Relaxed structures from a DFT study of CH3CH2C adsorbed on Si-terminated TaSi2(10-12)

They can include metastable forms and reference structures, such as a clean host or a free molecule. Learned potentials proposed many of the starting structures, and made any amorphous part.

A slab (C3H5Si60Ta27), relaxed in rev-vdW-DF2 with the first 45 atoms held:
95
Lattice="14.3049 0 0 -4.6427 10.6756 0 0 0 25" pbc="T T F"
Si 10.787 1.638 6
Si 6.519 2.264 6.038
Si -0.298 5.197 6
Si 9.74 5.822 6.038
Si 2.923 8.755 6
Si -1.344 9.381 6.038
Si 13.721 0.529 6.488
Si 2.636 4.087 6.488
Si 5.857 7.646 6.488
Ta 8.317 0.564 6.88
Si 4.068 1.101 6.86
Ta 11.538 4.123 6.88
Si 7.289 4.66 6.86
Ta 0.454 7.681 6.88
Si 10.509 8.218 6.86
Ta 0.257 3.004 7.31
Ta 3.478 6.563 7.31
Ta 6.698 10.121 7.31
Ta 1.67 0.107 7.74
Ta 4.891 3.665 7.74
Ta 8.112 7.224 7.74
Si 9.069 3.049 7.759
Si -2.015 6.607 7.759
Si 1.205 10.166 7.759
Si 12.182 1.921 8.132
Si 1.098 5.48 8.132
Si 4.319 9.038 8.132
Si 6.761 2.045 8.581
Si 2.493 2.671 8.62
Si 9.981 5.604 8.581
Si 5.714 6.229 8.62
Si -1.103 9.162 8.581
Si 8.935 9.788 8.62
Si 9.695 0.936 9.069
Si -1.389 4.494 9.069
Si 1.831 8.053 9.069
Si 0.042 1.508 9.442
Si 3.263 5.067 9.442
Si 6.483 8.625 9.442
Ta 4.291 0.971 9.461
Ta 7.512 4.53 9.461
Ta 10.733 8.088 9.461
Ta 10.536 3.411 9.891
Ta -0.548 6.97 9.891
Ta 2.672 10.528 9.891
Ta 11.948 0.509 10.32
Si 5.051 3.445 10.308
Ta 0.868 4.083 10.3
Si 8.269 7.006 10.313
Ta 4.074 7.632 10.294
Si -2.821 10.556 10.31
Si 8.178 2.321 10.692
Si 11.404 5.877 10.693
Si 0.313 9.437 10.692
Si 12.782 3.076 11.155
Si 1.69 6.635 11.159
Si 9.158 9.571 11.243
Si 4.903 10.181 11.194
Si 2.702 2.46 11.252
Si 5.903 6.031 11.271
Si 5.637 1.364 11.711
Si 8.856 4.921 11.715
Si -2.22 8.476 11.712
Ta 0.293 1.414 12.028
Ta 3.497 4.969 12.029
Ta 6.723 8.541 12.04
Si 10.358 1.961 12.189
Si -0.683 5.506 12.205
Si 2.475 9.041 12.159
Ta 3.322 0.225 12.386
Ta 6.541 3.792 12.38
Ta 9.778 7.333 12.384
Ta 7.892 0.923 12.835
Ta 11.129 4.487 12.842
Ta 0.038 8.039 12.838
Si 1.132 3.914 12.928
Si 12.274 0.517 12.951
Si 4.313 7.511 12.954
Si 4.141 2.668 13.24
Si 7.364 6.221 13.242
Si -3.693 9.786 13.241
Si -1.257 2.965 13.58
Si 8.857 3.326 13.638
Si 1.819 6.363 13.58
Si -2.224 6.882 13.631
Si 1.001 10.434 13.63
Si 4.975 9.868 13.677
C 6.864 9.812 13.911
H 8.432 9.09 15.195
C 7.378 9.413 15.294
H 6.826 8.519 15.64
H 12.512 0.728 16.036
C 7.276 10.525 16.338
H 10.876 0.18 16.466
H 7.651 10.184 17.315

A slab (C3H5Si60Ta27), relaxed in rev-vdW-DF2 with the first 45 atoms held:
95
Lattice="14.3049 0 0 -4.6427 10.6756 0 0 0 25" pbc="T T F"
Si 10.787 1.638 6
Si 6.519 2.264 6.038
Si -0.298 5.197 6
Si 9.74 5.822 6.038
Si 2.923 8.755 6
Si -1.344 9.381 6.038
Si 13.721 0.529 6.488
Si 2.636 4.087 6.488
Si 5.857 7.646 6.488
Ta 8.317 0.564 6.88
Si 4.068 1.101 6.86
Ta 11.538 4.123 6.88
Si 7.289 4.66 6.86
Ta 0.454 7.681 6.88
Si 10.509 8.218 6.86
Ta 0.257 3.004 7.31
Ta 3.478 6.563 7.31
Ta 6.698 10.121 7.31
Ta 1.67 0.107 7.74
Ta 4.891 3.665 7.74
Ta 8.112 7.224 7.74
Si 9.069 3.049 7.759
Si -2.015 6.607 7.759
Si 1.205 10.166 7.759
Si 12.182 1.921 8.132
Si 1.098 5.48 8.132
Si 4.319 9.038 8.132
Si 6.761 2.045 8.581
Si 2.493 2.671 8.62
Si 9.981 5.604 8.581
Si 5.714 6.229 8.62
Si -1.103 9.162 8.581
Si 8.935 9.788 8.62
Si 9.695 0.936 9.069
Si -1.389 4.494 9.069
Si 1.831 8.053 9.069
Si 0.042 1.508 9.442
Si 3.263 5.067 9.442
Si 6.483 8.625 9.442
Ta 4.291 0.971 9.461
Ta 7.512 4.53 9.461
Ta 10.733 8.088 9.461
Ta 10.536 3.411 9.891
Ta -0.548 6.97 9.891
Ta 2.672 10.528 9.891
Ta 11.942 0.506 10.284
Si 5.049 3.438 10.314
Ta 0.869 4.071 10.297
Si 8.264 6.997 10.311
Ta 4.089 7.628 10.3
Si -2.813 10.561 10.338
Si 8.176 2.324 10.694
Si 11.401 5.878 10.689
Si 0.325 9.428 10.692
Si 2.733 2.465 11.222
Si 12.789 3.05 11.154
Si 1.693 6.637 11.168
Si 4.915 10.197 11.171
Si 5.924 6.013 11.252
Si 9.154 9.583 11.254
Si 5.646 1.343 11.715
Si 8.871 4.904 11.71
Si -2.212 8.477 11.699
Ta 3.507 4.971 12.024
Ta 6.73 8.524 12.026
Ta 0.316 1.378 12.079
Si 10.408 1.918 12.21
Si -0.684 5.488 12.198
Si 2.536 9.046 12.207
Ta 6.545 3.782 12.387
Ta 9.77 7.316 12.388
Ta 3.282 0.25 12.462
Ta 7.911 0.915 12.836
Ta 11.142 4.465 12.827
Ta 0.05 8.039 12.836
Si 12.201 0.275 12.917
Si 1.088 3.878 12.931
Si 4.343 7.385 12.941
Si 4.193 2.684 13.237
Si 7.366 6.211 13.236
Si -3.803 9.595 13.355
Si 12.829 2.689 13.576
Si 8.874 3.308 13.619
Si 1.696 6.232 13.577
Si -2.201 6.847 13.627
Si 4.898 9.765 13.573
Si 1.003 10.429 13.628
C 1.563 0.56 13.793
C 1.538 1.096 15.219
H 1.917 2.137 15.188
H 0.494 1.161 15.58
H 3.425 0.263 15.915
C 2.367 0.285 16.215
H -2.633 9.919 16.265
H 2.299 0.718 17.224

A slab (C3H5Si60Ta27), relaxed in rev-vdW-DF2 with the first 45 atoms held:
95
Lattice="14.3049 0 0 -4.6427 10.6756 0 0 0 25" pbc="T T F"
Si 10.787 1.638 6
Si 6.519 2.264 6.038
Si -0.298 5.197 6
Si 9.74 5.822 6.038
Si 2.923 8.755 6
Si -1.344 9.381 6.038
Si 13.721 0.529 6.488
Si 2.636 4.087 6.488
Si 5.857 7.646 6.488
Ta 8.317 0.564 6.88
Si 4.068 1.101 6.86
Ta 11.538 4.123 6.88
Si 7.289 4.66 6.86
Ta 0.454 7.681 6.88
Si 10.509 8.218 6.86
Ta 0.257 3.004 7.31
Ta 3.478 6.563 7.31
Ta 6.698 10.121 7.31
Ta 1.67 0.107 7.74
Ta 4.891 3.665 7.74
Ta 8.112 7.224 7.74
Si 9.069 3.049 7.759
Si -2.015 6.607 7.759
Si 1.205 10.166 7.759
Si 12.182 1.921 8.132
Si 1.098 5.48 8.132
Si 4.319 9.038 8.132
Si 6.761 2.045 8.581
Si 2.493 2.671 8.62
Si 9.981 5.604 8.581
Si 5.714 6.229 8.62
Si -1.103 9.162 8.581
Si 8.935 9.788 8.62
Si 9.695 0.936 9.069
Si -1.389 4.494 9.069
Si 1.831 8.053 9.069
Si 0.042 1.508 9.442
Si 3.263 5.067 9.442
Si 6.483 8.625 9.442
Ta 4.291 0.971 9.461
Ta 7.512 4.53 9.461
Ta 10.733 8.088 9.461
Ta 10.536 3.411 9.891
Ta -0.548 6.97 9.891
Ta 2.672 10.528 9.891
Ta 11.952 0.524 10.3
Si 5.048 3.448 10.316
Ta 0.853 4.074 10.291
Si 8.263 6.997 10.31
Ta 4.084 7.625 10.317
Si -2.813 10.562 10.308
Si 8.184 2.318 10.694
Si 11.397 5.878 10.692
Si 0.314 9.437 10.691
Si 12.774 3.076 11.16
Si 5.937 6.011 11.244
Si 1.684 6.621 11.197
Si 4.919 10.193 11.158
Si 2.68 2.474 11.272
Si 9.144 9.577 11.252
Si 5.641 1.357 11.71
Si 8.866 4.917 11.71
Si -2.226 8.481 11.711
Ta 0.276 1.41 12.029
Ta 3.502 4.983 12.05
Ta 6.736 8.53 12.028
Si 10.402 1.947 12.205
Si -0.748 5.482 12.158
Si 2.491 9.079 12.185
Ta 3.321 0.234 12.38
Ta 6.56 3.773 12.385
Ta 9.764 7.342 12.386
Ta 7.909 0.927 12.843
Ta 11.123 4.48 12.839
Ta 0.029 8.04 12.835
Si 12.215 0.352 12.928
Si 1.088 3.957 12.946
Si 4.405 7.633 12.936
Si 4.155 2.658 13.232
Si 7.395 6.226 13.24
Si -3.722 9.785 13.24
Si 12.901 2.801 13.581
Si 8.861 3.323 13.631
Si -2.219 6.875 13.631
Si 5.178 10.069 13.584
Si 0.992 10.443 13.639
Si 1.76 6.315 13.679
C 3.647 6.269 13.928
H 5.24 5.596 15.21
C 4.2 5.958 15.324
H 3.339 3.968 15.608
H 4.266 6.893 15.91
C 3.397 4.938 16.128
H 2.367 5.288 16.306
H 3.863 4.765 17.109

A slab (C3H5Si60Ta27), relaxed in rev-vdW-DF2 with the first 45 atoms held:
95
Lattice="14.3049 0 0 -4.6427 10.6756 0 0 0 25" pbc="T T F"
Si 10.787 1.638 6
Si 6.519 2.264 6.038
Si -0.298 5.197 6
Si 9.74 5.822 6.038
Si 2.923 8.755 6
Si -1.344 9.381 6.038
Si 13.721 0.529 6.488
Si 2.636 4.087 6.488
Si 5.857 7.646 6.488
Ta 8.317 0.564 6.88
Si 4.068 1.101 6.86
Ta 11.538 4.123 6.88
Si 7.289 4.66 6.86
Ta 0.454 7.681 6.88
Si 10.509 8.218 6.86
Ta 0.257 3.004 7.31
Ta 3.478 6.563 7.31
Ta 6.698 10.121 7.31
Ta 1.67 0.107 7.74
Ta 4.891 3.665 7.74
Ta 8.112 7.224 7.74
Si 9.069 3.049 7.759
Si -2.015 6.607 7.759
Si 1.205 10.166 7.759
Si 12.182 1.921 8.132
Si 1.098 5.48 8.132
Si 4.319 9.038 8.132
Si 6.761 2.045 8.581
Si 2.493 2.671 8.62
Si 9.981 5.604 8.581
Si 5.714 6.229 8.62
Si -1.103 9.162 8.581
Si 8.935 9.788 8.62
Si 9.695 0.936 9.069
Si -1.389 4.494 9.069
Si 1.831 8.053 9.069
Si 0.042 1.508 9.442
Si 3.263 5.067 9.442
Si 6.483 8.625 9.442
Ta 4.291 0.971 9.461
Ta 7.512 4.53 9.461
Ta 10.733 8.088 9.461
Ta 10.536 3.411 9.891
Ta -0.548 6.97 9.891
Ta 2.672 10.528 9.891
Ta 11.948 0.508 10.318
Si 5.051 3.445 10.309
Ta 0.867 4.082 10.3
Si 8.269 7.007 10.315
Ta 4.074 7.632 10.292
Si -2.821 10.556 10.31
Si 8.177 2.32 10.691
Si 11.405 5.876 10.694
Si 0.313 9.437 10.692
Si 12.782 3.076 11.158
Si 1.69 6.635 11.16
Si 9.158 9.569 11.244
Si 4.905 10.18 11.197
Si 2.702 2.46 11.252
Si 5.901 6.031 11.271
Si 5.638 1.364 11.711
Si 8.861 4.916 11.71
Si -2.218 8.475 11.71
Ta 0.294 1.413 12.028
Ta 3.497 4.968 12.029
Ta 6.722 8.54 12.049
Si 10.355 1.962 12.185
Si -0.682 5.505 12.205
Si 2.473 9.04 12.158
Ta 3.323 0.225 12.386
Ta 6.542 3.792 12.38
Ta 9.781 7.331 12.385
Ta 7.892 0.923 12.835
Ta 11.13 4.485 12.843
Ta 0.039 8.038 12.839
Si 12.269 0.514 12.938
Si 1.131 3.911 12.928
Si 4.309 7.515 12.946
Si 4.141 2.668 13.24
Si 7.375 6.217 13.232
Si -3.689 9.784 13.239
Si -1.264 2.951 13.584
Si 8.856 3.325 13.639
Si 1.817 6.359 13.581
Si -2.223 6.881 13.631
Si 1.001 10.434 13.631
Si 4.98 9.873 13.679
C 6.867 9.823 13.926
H 8.46 9.134 15.199
C 7.424 9.506 15.32
H 6.553 7.522 15.607
H 7.501 10.441 15.905
C 6.618 8.492 16.127
H 5.59 8.848 16.308
H 7.088 8.317 17.106

A slab (C3H5Si60Ta27), relaxed in rev-vdW-DF2 with the first 45 atoms held:
95
Lattice="14.3049 0 0 -4.6427 10.6756 0 0 0 25" pbc="T T F"
Si 10.787 1.638 6
Si 6.519 2.264 6.038
Si -0.298 5.197 6
Si 9.74 5.822 6.038
Si 2.923 8.755 6
Si -1.344 9.381 6.038
Si 13.721 0.529 6.488
Si 2.636 4.087 6.488
Si 5.857 7.646 6.488
Ta 8.317 0.564 6.88
Si 4.068 1.101 6.86
Ta 11.538 4.123 6.88
Si 7.289 4.66 6.86
Ta 0.454 7.681 6.88
Si 10.509 8.218 6.86
Ta 0.257 3.004 7.31
Ta 3.478 6.563 7.31
Ta 6.698 10.121 7.31
Ta 1.67 0.107 7.74
Ta 4.891 3.665 7.74
Ta 8.112 7.224 7.74
Si 9.069 3.049 7.759
Si -2.015 6.607 7.759
Si 1.205 10.166 7.759
Si 12.182 1.921 8.132
Si 1.098 5.48 8.132
Si 4.319 9.038 8.132
Si 6.761 2.045 8.581
Si 2.493 2.671 8.62
Si 9.981 5.604 8.581
Si 5.714 6.229 8.62
Si -1.103 9.162 8.581
Si 8.935 9.788 8.62
Si 9.695 0.936 9.069
Si -1.389 4.494 9.069
Si 1.831 8.053 9.069
Si 0.042 1.508 9.442
Si 3.263 5.067 9.442
Si 6.483 8.625 9.442
Ta 4.291 0.971 9.461
Ta 7.512 4.53 9.461
Ta 10.733 8.088 9.461
Ta 10.536 3.411 9.891
Ta -0.548 6.97 9.891
Ta 2.672 10.528 9.891
Ta 11.952 0.511 10.3
Si 5.047 3.444 10.337
Ta 0.858 4.064 10.283
Si 8.27 6.997 10.313
Ta 4.09 7.629 10.3
Si -2.82 10.556 10.311
Si 8.189 2.31 10.691
Si 11.398 5.883 10.694
Si 0.316 9.435 10.688
Si 12.779 3.079 11.171
Si 5.953 6.024 11.223
Si 1.707 6.606 11.151
Si 4.914 10.195 11.168
Si 2.713 2.468 11.262
Si 9.146 9.572 11.251
Si 5.656 1.357 11.692
Si 8.871 4.903 11.712
Si -2.213 8.463 11.71
Ta 0.289 1.407 12.026
Ta 6.729 8.53 12.024
Ta 3.538 4.933 12.095
Si 10.399 1.929 12.209
Si -0.679 5.477 12.206
Si 2.539 9.044 12.2
Ta 3.33 0.198 12.386
Ta 6.508 3.807 12.45
Ta 9.767 7.341 12.385
Ta 7.914 0.922 12.836
Ta 11.133 4.474 12.836
Ta 0.058 8.023 12.825
Si 12.207 0.268 12.942
Si 1.113 3.834 12.913
Si 4.312 7.438 12.935
Si 7.418 6.24 13.234
Si -3.717 9.77 13.236
Si 4.079 2.47 13.354
Si 12.764 2.649 13.573
Si 8.863 3.316 13.63
Si 1.739 6.245 13.57
Si -2.209 6.866 13.619
Si 4.918 9.792 13.579
Si 1.019 10.406 13.627
C 4.792 4.109 13.798
C 4.905 4.605 15.238
H 5.152 5.684 15.197
H 5.774 4.122 15.72
H 2.794 4.925 15.724
C 3.675 4.392 16.119
H 3.414 3.323 16.188
H 3.859 4.763 17.139
